Relaxed structures from a DFT study of an O vacancy near the interface of amorphous Al2O3 on β-Ga2O3(-201)

They can include metastable forms and reference structures, such as a clean host or a free molecule. Learned potentials proposed many of the starting structures, and made any amorphous part.

A reaction's end (Al48Ga60H2O161), relaxed in r2SCAN:
271
Lattice="10.5862 0 0 0.3246 10.5813 0 0 0 25.3893" pbc="T T T"
Al 0.454 9.91 0.022
Ga 5.966 8.657 0.098
Ga 3.68 6.638 0.225
Ga 7.816 0.129 0.405
Ga 9.871 2.221 0.36
Ga 1.69 4.214 0.464
O 5.452 6.924 0.747
O 3.387 4.835 0.783
O 0.989 2.633 1.05
O 0.411 5.506 1.044
O 7.61 9.046 0.982
O 6.203 4.01 1.138
O 8.396 6.125 1.135
O 4.768 9.944 1.068
O 9.577 0.447 1.153
O 6.651 1.427 1.224
O 3.886 1.898 1.221
O 2.603 7.694 1.246
O 10.492 8.482 1.273
O 1.842 10.417 1.29
O 8.793 3.378 1.359
Ga 6.456 5.874 2.012
Ga 4.344 3.751 2.079
Ga 2.08 1.586 2.229
Ga 1.044 7.182 2.238
Ga 8.69 8.013 2.17
Ga 3.214 9.264 2.156
Ga 5.065 0.782 2.419
Ga 7.27 2.89 2.477
Ga 9.377 4.943 2.467
Ga 10.844 10.102 2.623
O 2.754 3.21 3.124
O 4.937 5.303 3.1
O 7.119 7.353 3.124
O 9.901 6.711 3.235
O 3.318 0.371 3.281
O 5.508 2.514 3.317
O 7.668 4.629 3.337
O 2.083 6.021 3.4
O 4.293 8.175 3.388
O 1.495 8.822 3.386
O 9.255 9.439 3.423
O 0.626 1.071 3.465
O 10.528 3.914 3.531
O 6.466 10.239 3.478
O 8.336 1.752 3.57
Ga 3.791 6.486 3.961
Ga 5.989 8.522 4.013
Ga 1.662 4.354 4.066
Ga 7.797 0.092 4.152
Ga 10.013 2.259 4.151
Ga 9.762 6.882 5.119
Ga 3.203 0.518 5.151
Ga 5.388 2.648 5.187
Ga 7.569 4.77 5.198
Ga 1.392 8.951 5.237
O 4.907 0.956 5.706
O 7.087 3.081 5.74
O 9.278 5.203 5.713
O 0.859 7.275 5.73
O 3.078 9.428 5.743
O 4.232 3.845 5.928
O 1.498 4.488 5.929
O 6.416 5.967 5.929
O 3.672 6.607 5.863
O 8.615 8.06 5.93
O 5.866 8.713 5.893
O 7.695 0.265 5.989
O 2.071 1.718 5.952
O 9.882 2.393 5.994
O 10.803 10.169 5.962
Ga 4.864 5.385 6.932
Ga 7.063 7.492 6.944
Ga 4.108 8.355 6.946
Ga 0.516 1.134 6.973
Ga 8.115 2.032 7.011
Ga 2.691 3.254 6.963
Ga 10.302 4.147 6.987
Ga 1.91 6.236 6.954
Ga 9.245 9.589 6.968
Ga 6.263 10.488 6.973
O 9.333 0.776 7.995
O 6.558 1.448 8.016
O 0.938 2.903 7.999
O 8.749 3.571 8.023
O 3.12 5.023 7.985
O 0.366 5.66 8.016
O 5.292 7.125 7.977
O 2.54 7.777 7.968
O 7.473 9.232 7.98
O 4.725 9.896 7.991
O 1.543 0.079 8.231
O 3.722 2.211 8.229
O 5.894 4.339 8.227
O 8.089 6.439 8.221
O 10.271 8.539 8.231
Ga 3.247 0.517 8.765
Ga 5.413 2.657 8.791
Ga 7.59 4.769 8.796
Ga 9.789 6.854 8.787
Ga 1.392 8.966 8.769
Ga 9.224 0.91 9.838
Ga 3 5.164 9.841
Ga 5.189 7.256 9.837
Ga 7.365 9.366 9.83
Ga 0.824 3.054 9.85
O 0.314 1.383 10.45
O 2.505 3.503 10.481
O 4.674 5.604 10.492
O 6.869 7.704 10.458
O 9.038 9.829 10.454
O 3.122 0.668 10.647
O 4.022 8.443 10.637
O 1.261 9.104 10.646
O 6.209 10.572 10.623
O 8.08 2.106 10.655
O 5.307 2.798 10.682
O 10.263 4.241 10.677
O 7.506 4.901 10.684
O 1.862 6.33 10.722
O 9.681 6.996 10.674
Ga 1.361 0.307 11.632
Ga 6.509 1.527 11.612
Ga 8.71 3.651 11.639
Ga 10.1 8.746 11.648
Ga 4.655 9.988 11.603
Ga 3.541 2.42 11.685
Ga 5.738 4.536 11.7
Ga 0.283 5.774 11.691
Ga 7.917 6.638 11.7
Ga 2.474 7.894 11.656
O 4.747 1.171 12.701
O 1.994 1.833 12.736
O 6.98 3.297 12.725
O 6.366 6.061 12.736
O 8.561 8.166 12.712
O 2.877 9.646 12.669
O 10.729 10.281 12.681
O 4.196 3.944 12.806
O 9.157 5.432 12.81
O 0.696 7.551 12.791
O 7.507 0.487 12.903
O 9.73 2.615 12.918
O 5.667 8.936 12.882
O 1.297 4.728 12.985
O 3.463 6.896 13.029
Ga 9.233 0.913 13.345
Ga 2.997 5.187 13.422
Ga 7.376 9.357 13.377
Ga 0.828 3.034 13.497
Ga 5.202 7.263 13.477
Al 2.757 9.83 14.407
Al 4.661 1.205 14.463
Al 6.985 3.381 14.477
Al 9.184 5.498 14.595
Al 0.55 7.738 14.555
O 6.249 1.819 15.03
O 4.418 10.19 14.973
O 8.589 3.881 15.111
O 2.141 8.336 15.148
O 1.261 0.353 15.169
O 9.055 1.036 15.217
O 5.861 4.571 15.247
O 0.234 6.043 15.174
O 3.514 2.336 15.297
O 5.355 7.349 15.348
O 7.253 9.476 15.257
O 0.732 3.144 15.432
O 3.024 5.063 15.383
O 8.1 6.641 15.438
O 9.992 8.83 15.38
Al 4.296 3.876 15.757
Al 1.843 1.806 16.02
Al 7.283 0.634 16.066
Al 6.516 6.158 16.11
Al 5.552 9.045 16.137
Al 10.482 10.424 16.177
Al 9.487 2.768 16.327
Al 1.524 5.402 16.305
Al 8.514 8.321 16.41
Al 2.357 8.433 16.928
O 5.666 0.096 17.074
O 7.832 2.22 17.076
O 0.051 1.472 17.187
O 8.71 10.194 17.22
O 1.605 6.887 17.324
O 6.769 7.912 17.303
O 3.964 9.083 17.266
O 2.604 1.113 17.545
O 4.773 3.625 17.491
O 7.081 5.036 17.543
O 1.04 9.539 17.455
O 9.688 4.301 17.595
O 9.456 7.271 17.643
Al 6.595 3.276 17.849
O 1.954 4.305 17.807
Al 4.091 0.155 17.906
Al 8.613 5.791 18.167
Al 1.064 0.508 18.302
Al 3.548 4.146 18.668
Al 0.413 4.2 18.735
Al 0.403 7.552 18.688
Al 7.713 0.508 18.778
O 6.411 1.922 19.048
Al 6.724 8.094 19.093
O 10.736 5.8 19.525
O 4.083 5.536 19.587
O 7.735 6.62 19.583
O 2.114 7.964 19.603
O 7.541 9.553 19.645
O 4.313 0.407 19.659
H 8.456 3.598 19.701
O 4.994 8.247 19.677
O 9.051 0.74 19.863
O 0.54 2.888 19.861
O 3.435 2.928 19.945
O 10.311 8.644 19.914
O 1.129 0.218 19.96
H 7.802 3.752 20.038
Al 3.598 7.168 20.076
Al 5.11 2.058 20.287
Al 4.445 9.643 20.76
Al 10.472 1.285 20.897
Al 1.961 3.023 20.915
O 5.785 3.699 20.926
Al 1.229 9.144 20.875
Al 9.033 9.614 20.859
Al 5.006 5.278 21.294
Al 0.332 5.816 21.306
Al 8.034 6.476 21.331
O 1.675 4.652 21.664
O 2.934 9.416 21.74
O 9.259 5.218 21.8
O 4.075 6.831 21.752
O 6.409 6.258 21.919
O 8.636 8.027 21.887
O 10.572 10.256 21.894
O 5.367 1.465 21.953
O 1.566 1.78 22
O 0.904 7.332 21.972
O 5.58 9.29 22.035
O 9.485 2.214 22.207
O 8.127 10.569 22.269
Al 6.149 0.06 22.729
O 4.283 4.387 22.725
Al 5.607 3.119 22.766
Al 5.494 7.625 22.791
Al 8.897 3.731 22.902
Al 9.24 0.646 23.221
Al 2.655 4.756 23.19
O 7.19 3.704 23.459
Al 3.112 9.405 23.548
Al 1.737 1.701 23.73
Al 0.985 7.368 23.718
Al 8.622 8.255 23.659
O 6.915 7.906 23.95
O 3.066 0.518 24.099
O 2.065 3.4 24.147
O 4.282 8.154 24.134
O 2.207 6.146 24.182
O 9.87 7.019 24.2
O 1.522 8.957 24.22
O 0.22 1.007 24.346
O 5.287 2.391 24.39
O 9.766 4.152 24.377
O 9.401 9.706 24.359
O 6.203 10.468 24.47
O 8.257 1.653 24.636
Al 4.505 0.942 25.156
Al 6.829 2.867 25.156
Al 9.595 5.646 25.286

A reaction's end (Al48Ga60H2O161), relaxed in r2SCAN:
271
Lattice="10.5862 0 0 0.3246 10.5813 0 0 0 25.3893" pbc="T T T"
Al 0.454 9.938 0.028
Ga 5.966 8.682 0.116
Ga 3.678 6.655 0.219
Ga 9.878 2.247 0.348
Ga 7.824 0.143 0.411
Ga 1.691 4.228 0.462
O 3.379 4.853 0.835
O 5.449 6.939 0.78
O 7.601 9.075 1.033
O 0.976 2.669 1.103
O 0.399 5.515 1.075
O 4.764 9.947 1.104
O 9.589 0.464 1.179
O 3.884 1.91 1.24
O 6.21 4.018 1.159
O 8.39 6.135 1.162
O 6.65 1.427 1.267
O 2.612 7.689 1.289
O 10.487 8.488 1.311
O 1.847 10.427 1.318
O 8.814 3.385 1.403
Ga 6.458 5.88 2.017
Ga 4.345 3.754 2.091
Ga 2.079 1.593 2.234
Ga 1.041 7.182 2.249
Ga 8.69 8.021 2.181
Ga 3.217 9.271 2.166
Ga 5.074 0.783 2.414
Ga 7.274 2.891 2.478
Ga 9.386 4.941 2.476
Ga 10.844 10.105 2.63
O 4.946 5.303 3.131
O 2.767 3.202 3.168
O 7.123 7.354 3.154
O 3.321 0.378 3.298
O 5.508 2.519 3.335
O 9.898 6.709 3.261
O 7.672 4.629 3.358
O 2.077 6.022 3.43
O 4.291 8.18 3.419
O 1.491 8.825 3.409
O 0.631 1.067 3.493
O 9.26 9.44 3.456
O 6.457 10.248 3.513
O 8.33 1.759 3.598
O 10.525 3.923 3.572
Ga 3.789 6.487 3.958
Ga 5.991 8.526 4.016
Ga 1.663 4.35 4.073
Ga 7.797 0.095 4.156
Ga 10.013 2.257 4.151
Ga 9.76 6.873 5.132
Ga 3.2 0.513 5.156
Ga 5.385 2.639 5.194
Ga 7.567 4.759 5.207
Ga 1.388 8.945 5.25
O 4.901 0.95 5.719
O 9.272 5.198 5.731
O 0.857 7.268 5.742
O 7.082 3.072 5.753
O 3.075 9.423 5.752
O 4.231 3.833 5.941
O 1.501 4.478 5.938
O 6.416 5.953 5.945
O 3.674 6.595 5.866
O 8.614 8.046 5.949
O 5.869 8.699 5.9
O 7.693 0.25 5.998
O 2.068 1.707 5.965
O 9.877 2.381 6
O 10.799 10.157 5.982
Ga 4.861 5.372 6.944
Ga 4.108 8.341 6.941
Ga 0.511 1.125 6.986
Ga 8.113 2.017 7.015
Ga 2.688 3.242 6.976
Ga 10.297 4.133 6.989
Ga 1.908 6.222 6.956
Ga 7.061 7.478 6.96
Ga 9.24 9.578 6.987
Ga 6.262 10.472 6.974
O 9.324 0.765 8.005
O 6.555 1.432 8.01
O 0.927 2.891 7.996
O 8.74 3.56 8.018
O 3.116 5.012 7.986
O 0.36 5.648 8.007
O 5.287 7.112 7.977
O 2.537 7.767 7.956
O 7.467 9.217 7.991
O 4.724 9.88 7.981
O 1.55 0.053 8.214
O 3.732 2.18 8.207
O 5.901 4.31 8.212
O 8.092 6.412 8.217
O 10.278 8.511 8.218
Ga 3.247 0.495 8.76
Ga 5.412 2.635 8.79
Ga 7.586 4.749 8.806
Ga 9.787 6.835 8.792
Ga 1.391 8.948 8.769
Ga 5.183 7.238 9.845
Ga 9.204 0.896 9.86
Ga 0.797 3.034 9.855
Ga 2.992 5.139 9.855
Ga 7.356 9.347 9.853
O 0.315 1.346 10.404
O 2.5 3.457 10.404
O 4.683 5.571 10.436
O 6.872 7.668 10.427
O 9.047 9.793 10.415
O 3.127 0.628 10.62
O 8.048 2.097 10.635
O 10.221 4.229 10.627
O 4.014 8.428 10.607
O 1.266 9.075 10.626
O 6.193 10.553 10.61
O 5.303 2.76 10.654
O 7.481 4.877 10.675
O 1.838 6.325 10.656
O 9.675 6.974 10.659
Ga 1.362 0.27 11.618
Ga 6.488 1.512 11.641
Ga 4.648 9.965 11.621
Ga 3.536 2.4 11.659
Ga 8.678 3.642 11.661
Ga 5.708 4.513 11.71
Ga 0.27 5.75 11.681
Ga 7.901 6.611 11.712
Ga 2.469 7.858 11.655
Ga 10.096 8.718 11.656
O 1.99 1.8 12.643
O 10.718 10.269 12.618
O 4.731 1.152 12.698
O 6.936 3.275 12.738
O 4.14 3.941 12.676
O 6.338 6.044 12.712
O 8.541 8.153 12.667
O 2.883 9.602 12.654
O 7.523 0.427 12.833
O 9.728 2.567 12.834
O 9.128 5.397 12.779
O 0.699 7.516 12.769
O 5.681 8.884 12.841
O 1.308 4.666 12.85
O 3.478 6.835 12.946
Ga 9.228 0.884 13.334
Ga 0.83 2.993 13.411
Ga 7.37 9.33 13.399
Ga 2.973 5.142 13.455
Ga 5.177 7.238 13.489
Al 2.792 9.741 14.42
Al 4.656 1.197 14.497
Al 6.895 3.347 14.536
Al 9.151 5.467 14.607
Al 0.576 7.628 14.58
O 4.454 10.138 14.931
O 6.283 1.721 14.977
O 1.305 0.272 15.126
O 8.549 3.843 15.073
O 0.2 5.964 15.111
O 2.171 8.242 15.132
O 9.094 0.958 15.165
O 0.746 2.959 15.25
O 7.266 9.448 15.25
O 3.528 2.305 15.342
O 5.709 4.508 15.259
O 2.895 5.056 15.265
O 5.368 7.321 15.338
O 10.011 8.769 15.346
O 8.046 6.643 15.367
Al 1.861 1.734 16.018
Al 6.486 6.023 15.995
Al 7.311 0.629 16.074
Al 4.048 3.894 16.088
Al 5.556 9.014 16.148
Al 10.536 10.361 16.135
Al 9.626 2.738 16.247
Al 8.515 8.346 16.406
Al 1.329 5.141 16.457
Al 2.347 8.304 16.935
O 7.906 2.172 17.006
O 5.653 0.049 17.075
O 0.106 1.38 17.115
O 10.375 4.206 17.214
O 3.96 9.017 17.234
O 8.725 10.172 17.207
O 1.539 6.779 17.327
O 2.605 4.125 17.406
O 6.786 7.967 17.363
O 1.061 9.468 17.422
O 2.611 1.02 17.534
O 7.107 5.125 17.477
O 5.063 3.548 17.652
O 9.391 7.326 17.694
Al 4.087 0.109 17.917
Al 6.913 3.295 18.035
Al 1.075 0.427 18.278
Al 8.165 6.246 18.325
Al 3.759 4.125 18.715
Al 0.405 7.419 18.722
Al 7.783 0.552 18.783
H 8.523 3.358 18.945
Al 10.081 4.179 18.96
O 6.533 1.866 19.127
Al 6.547 8.357 19.119
H 8.857 5.257 19.33
O 4.153 5.576 19.637
O 0.391 5.734 19.558
O 2.106 7.965 19.614
O 4.317 0.452 19.668
O 7.352 6.913 19.742
O 4.858 8.395 19.693
O 7.519 9.674 19.69
O 9.12 0.689 19.874
O 0.405 2.932 19.892
O 10.299 8.583 19.936
O 1.145 0.201 19.951
O 3.452 2.957 20.001
Al 3.587 7.189 20.101
Al 5.162 2.065 20.275
Al 1.898 3.099 20.825
Al 4.365 9.738 20.814
Al 10.495 1.315 20.88
O 5.807 3.721 20.946
Al 1.212 9.137 20.864
Al 9.043 9.622 20.852
Al 5.03 5.308 21.324
Al 0.379 5.83 21.299
Al 7.982 6.517 21.361
O 1.675 4.656 21.731
O 9.255 5.25 21.792
O 4.101 6.877 21.777
O 2.885 9.449 21.792
O 8.638 8.046 21.916
O 10.584 10.264 21.914
O 5.373 1.481 21.972
O 1.562 1.838 21.956
O 0.923 7.34 22.012
O 6.417 6.228 22.081
O 5.529 9.323 22.073
O 9.476 2.222 22.235
O 8.13 10.563 22.313
Al 6.146 0.074 22.739
Al 5.613 3.143 22.754
O 4.307 4.423 22.768
Al 5.487 7.644 22.816
Al 8.898 3.759 22.883
Al 9.251 0.655 23.207
Al 2.667 4.744 23.205
O 7.199 3.709 23.481
Al 3.098 9.412 23.576
Al 1.734 1.718 23.674
Al 0.986 7.368 23.743
Al 8.626 8.291 23.666
O 6.916 7.969 23.986
O 3.053 0.534 24.109
O 2.081 3.391 24.182
O 2.207 6.132 24.231
O 9.867 7.044 24.238
O 4.269 8.158 24.185
O 1.523 8.951 24.278
O 0.233 1.031 24.361
O 5.279 2.425 24.405
O 9.756 4.16 24.397
O 9.406 9.731 24.398
O 6.193 10.501 24.498
O 8.256 1.673 24.681
Al 4.491 0.982 25.142
Al 6.829 2.889 25.139
Al 9.585 5.661 25.296

A reaction's end (Al48Ga60O161), relaxed in r2SCAN:
269
Lattice="10.5862 0 0 0.3246 10.5813 0 0 0 25.3893" pbc="T T T"
Al 0.465 9.947 0.028
Ga 5.972 8.687 0.117
Ga 3.681 6.662 0.218
Ga 9.881 2.26 0.347
Ga 7.832 0.149 0.419
Ga 1.694 4.236 0.459
O 3.382 4.86 0.833
O 5.451 6.946 0.782
O 7.606 9.081 1.035
O 0.982 2.676 1.1
O 0.403 5.522 1.078
O 4.766 9.954 1.105
O 9.595 0.472 1.18
O 3.885 1.915 1.242
O 6.21 4.024 1.163
O 8.393 6.139 1.163
O 6.654 1.434 1.269
O 2.614 7.696 1.288
O 10.492 8.495 1.311
O 1.852 10.434 1.318
O 8.813 3.389 1.409
Ga 6.458 5.886 2.02
Ga 4.345 3.762 2.092
Ga 2.081 1.601 2.235
Ga 1.043 7.189 2.249
Ga 8.693 8.027 2.183
Ga 3.219 9.278 2.167
Ga 5.074 0.79 2.418
Ga 7.274 2.897 2.484
Ga 9.385 4.948 2.479
Ga 10.845 10.112 2.63
O 4.945 5.31 3.133
O 2.768 3.209 3.169
O 7.124 7.361 3.155
O 3.321 0.385 3.3
O 5.508 2.526 3.337
O 9.898 6.716 3.262
O 7.671 4.637 3.361
O 2.076 6.03 3.431
O 4.291 8.187 3.42
O 1.492 8.832 3.41
O 0.632 1.075 3.494
O 9.262 9.446 3.457
O 6.458 10.254 3.513
O 8.33 1.764 3.601
O 10.524 3.929 3.573
Ga 3.788 6.495 3.959
Ga 5.991 8.533 4.017
Ga 1.663 4.357 4.074
Ga 7.798 0.1 4.158
Ga 10.014 2.264 4.153
Ga 9.756 6.883 5.133
Ga 3.196 0.522 5.157
Ga 5.38 2.648 5.196
Ga 7.563 4.768 5.21
Ga 1.383 8.955 5.251
O 4.897 0.958 5.72
O 9.268 5.207 5.731
O 0.852 7.278 5.743
O 7.077 3.081 5.753
O 3.07 9.432 5.753
O 4.225 3.842 5.941
O 1.496 4.487 5.938
O 6.411 5.962 5.946
O 3.669 6.605 5.867
O 8.609 8.056 5.949
O 5.865 8.708 5.901
O 7.689 0.258 5.999
O 2.064 1.716 5.966
O 9.874 2.389 6.001
O 10.794 10.166 5.984
Ga 4.855 5.381 6.945
Ga 4.102 8.349 6.942
Ga 0.506 1.134 6.989
Ga 8.108 2.025 7.015
Ga 2.682 3.251 6.977
Ga 10.292 4.142 6.989
Ga 1.902 6.231 6.957
Ga 7.055 7.487 6.961
Ga 9.235 9.587 6.989
Ga 6.258 10.481 6.974
O 9.318 0.775 8.007
O 6.55 1.441 8.009
O 0.921 2.899 7.996
O 8.734 3.569 8.017
O 3.109 5.021 7.986
O 0.353 5.657 8.008
O 5.281 7.122 7.977
O 2.53 7.777 7.957
O 7.461 9.226 7.992
O 4.72 9.888 7.981
O 1.545 0.062 8.217
O 3.726 2.188 8.208
O 5.895 4.318 8.211
O 8.087 6.421 8.216
O 10.273 8.521 8.221
Ga 3.244 0.503 8.762
Ga 5.407 2.644 8.79
Ga 7.579 4.759 8.805
Ga 9.781 6.845 8.793
Ga 1.386 8.958 8.772
Ga 5.171 7.249 9.844
Ga 9.193 0.907 9.863
Ga 0.786 3.043 9.855
Ga 2.978 5.15 9.854
Ga 7.347 9.358 9.854
O 0.305 1.355 10.406
O 2.489 3.467 10.403
O 4.67 5.582 10.433
O 6.862 7.679 10.425
O 9.036 9.804 10.418
O 3.123 0.636 10.622
O 8.031 2.108 10.631
O 10.207 4.238 10.624
O 4.001 8.44 10.604
O 1.254 9.089 10.631
O 6.183 10.565 10.61
O 5.293 2.77 10.653
O 7.468 4.889 10.672
O 1.823 6.338 10.655
O 9.663 6.987 10.66
Ga 1.351 0.276 11.622
Ga 6.476 1.521 11.644
Ga 4.64 9.973 11.623
Ga 3.53 2.406 11.657
Ga 8.661 3.653 11.656
Ga 5.695 4.525 11.705
Ga 0.252 5.763 11.678
Ga 7.886 6.625 11.712
Ga 2.456 7.87 11.654
Ga 10.082 8.731 11.665
O 1.983 1.805 12.633
O 10.703 10.283 12.627
O 4.732 1.167 12.708
O 6.922 3.295 12.739
O 4.127 3.951 12.67
O 6.323 6.056 12.707
O 8.526 8.166 12.671
O 2.876 9.609 12.659
O 7.508 0.442 12.841
O 9.704 2.575 12.828
O 1.288 4.674 12.839
O 9.112 5.411 12.776
O 0.686 7.532 12.777
O 5.672 8.895 12.837
O 3.465 6.845 12.937
Ga 9.211 0.895 13.347
Ga 0.814 2.996 13.383
Ga 2.954 5.153 13.433
Ga 7.356 9.342 13.41
Ga 5.162 7.249 13.485
Al 2.793 9.735 14.427
Al 4.662 1.213 14.509
Al 6.879 3.39 14.534
Al 9.135 5.483 14.603
Al 0.566 7.64 14.592
O 4.45 10.155 14.938
O 6.288 1.764 15.009
O 1.29 0.244 15.133
O 8.542 3.861 15.079
O 0.185 5.975 15.108
O 2.169 8.239 15.146
O 9.068 0.965 15.183
O 0.726 2.909 15.207
O 2.863 5.062 15.241
O 3.51 2.314 15.33
O 5.682 4.54 15.265
O 5.333 7.352 15.327
O 7.256 9.475 15.253
O 8.02 6.647 15.366
O 9.988 8.746 15.394
Al 1.847 1.714 15.995
Al 6.45 6.084 16.029
Al 7.314 0.639 16.086
Al 4.019 3.909 16.067
Al 9.649 2.747 16.228
Al 5.559 9.04 16.158
Al 10.5 10.35 16.165
Al 1.345 5.175 16.443
Al 8.484 8.264 16.444
Al 2.345 8.32 16.954
O 5.656 0.107 17.07
O 0.102 1.373 17.112
O 7.96 2.244 17.073
O 10.489 4.172 17.181
O 3.955 9.047 17.249
O 8.719 10.186 17.229
O 1.516 6.799 17.331
O 6.735 8.002 17.319
O 2.626 4.188 17.404
O 1.043 9.466 17.445
O 2.609 1.036 17.531
O 6.996 5.13 17.483
O 5.01 3.481 17.627
O 9.327 7.208 17.732
Al 4.094 0.134 17.913
Al 6.798 3.311 17.956
Al 1.078 0.438 18.277
Al 8.32 5.854 18.424
Al 3.756 4.119 18.715
Al 0.358 7.444 18.699
Al 7.777 0.533 18.8
Al 10.155 4.204 18.931
O 6.581 1.925 19.145
Al 6.644 8.233 19.1
O 4.167 5.562 19.64
O 0.298 5.787 19.573
O 2.134 7.97 19.607
O 4.356 0.446 19.664
O 7.486 6.771 19.716
O 4.94 8.337 19.698
O 7.542 9.618 19.684
O 9.111 0.704 19.888
O 0.418 2.927 19.871
O 10.315 8.608 19.927
O 1.149 0.214 19.95
O 3.457 2.948 20
Al 3.612 7.183 20.093
Al 5.179 2.071 20.289
Al 1.904 3.094 20.823
Al 1.24 9.141 20.85
Al 4.421 9.704 20.788
Al 10.5 1.31 20.888
Al 9.056 9.613 20.859
O 5.802 3.719 20.967
Al 5.031 5.306 21.333
Al 0.368 5.843 21.318
Al 7.999 6.496 21.391
O 1.678 4.666 21.71
O 9.268 5.252 21.835
O 4.098 6.872 21.78
O 2.921 9.452 21.768
O 8.649 8.038 21.919
O 10.596 10.264 21.915
O 5.391 1.48 21.98
O 1.558 1.843 21.958
O 0.93 7.352 22.012
O 6.417 6.239 22.074
O 5.551 9.318 22.079
O 9.482 2.221 22.239
O 8.14 10.553 22.317
Al 6.158 0.072 22.748
Al 5.615 3.145 22.768
O 4.308 4.427 22.781
Al 5.492 7.644 22.82
Al 8.902 3.753 22.899
Al 9.261 0.653 23.211
Al 2.665 4.755 23.196
O 7.202 3.714 23.493
Al 3.111 9.42 23.557
Al 1.739 1.725 23.677
Al 0.993 7.381 23.744
Al 8.633 8.295 23.669
O 6.924 7.966 23.991
O 3.059 0.54 24.104
O 2.076 3.403 24.174
O 2.207 6.14 24.228
O 9.876 7.047 24.242
O 4.274 8.163 24.183
O 1.536 8.964 24.27
O 0.238 1.036 24.363
O 5.282 2.425 24.413
O 9.762 4.152 24.415
O 9.417 9.732 24.401
O 6.198 10.501 24.503
O 8.259 1.675 24.682
Al 4.493 0.981 25.146
Al 6.831 2.89 25.15
Al 9.592 5.665 25.3
